Relaxed crystal structures

Co2B (I4/mcm), relaxed in LDA:
{"group": "I4/mcm", "cell": {"a": 4.862, "c": 4.123}, "sites": [["Co", "8h", 0.1658, 0.6658, 0], ["B", "4a", 0, 0, 0.25]]}

CoCu2Be2 (I4/mmm), relaxed in r2SCAN+rVV10:
{"group": "I4/mmm", "cell": {"a": 2.598, "c": 13.933}, "sites": [["Co", "2a", 0, 0, 0], ["Be", "4e", 0, 0, 0.4154], ["Cu", "4e", 0, 0, 0.1872]]}

Co2ZnB2 (Cmmm), relaxed in r2SCAN+rVV10:
{"group": "Cmmm", "cell": {"a": 2.966, "b": 11.125, "c": 2.705}, "sites": [["Zn", "2a", 0, 0, 0], ["B", "4i", 0, 0.2046, 0], ["Co", "4j", 0, 0.347, 0.5]]}

ScCo2 (Fd-3m), relaxed in r2SCAN+rVV10:
{"group": "Fd-3m", "origin": 2, "cell": {"a": 6.872}, "sites": [["Sc", "8a", 0.125, 0.125, 0.125], ["Co", "16d", 0.5, 0.5, 0.5]]}

TiCoCuSi (F-43m), relaxed in r2SCAN+rVV10:
{"group": "F-43m", "cell": {"a": 5.753}, "sites": [["Si", "4a", 0, 0, 0], ["Ti", "4b", 0.5, 0.5, 0.5], ["Co", "4c", 0.25, 0.25, 0.25], ["Cu", "4d", 0.75, 0.75, 0.75]]}

TiCoZnAl (F-43m), relaxed in r2SCAN+rVV10:
{"group": "F-43m", "cell": {"a": 5.928}, "sites": [["Al", "4a", 0, 0, 0], ["Ti", "4b", 0.5, 0.5, 0.5], ["Co", "4c", 0.25, 0.25, 0.25], ["Zn", "4d", 0.75, 0.75, 0.75]]}

CoRuZnB2 (Amm2), relaxed in r2SCAN+rVV10:
{"group": "Amm2", "cell": {"a": 2.803, "b": 2.929, "c": 11.823}, "sites": [["Zn", "2a", 0, 0, 0], ["B", "2a", 0, 0, 0.2206], ["B", "2a", 0, 0, 0.8068], ["Co", "2b", 0.5, 0, 0.3575], ["Ru", "2b", 0.5, 0, 0.6529]]}

CoCuSi2 (Fm-3m), relaxed in r2SCAN+rVV10:
{"group": "Fm-3m", "cell": {"a": 5.633}, "sites": [["Co", "4a", 0, 0, 0], ["Cu", "4b", 0.5, 0.5, 0.5], ["Si", "8c", 0.25, 0.25, 0.25]]}

CoTe2 (Pnnm), relaxed in LDA:
{"group": "Pnnm", "cell": {"a": 5.227, "b": 6.136, "c": 3.829}, "sites": [["Co", "2a", 0, 0, 0], ["Te", "4g", 0.2299, 0.3603, 0]]}
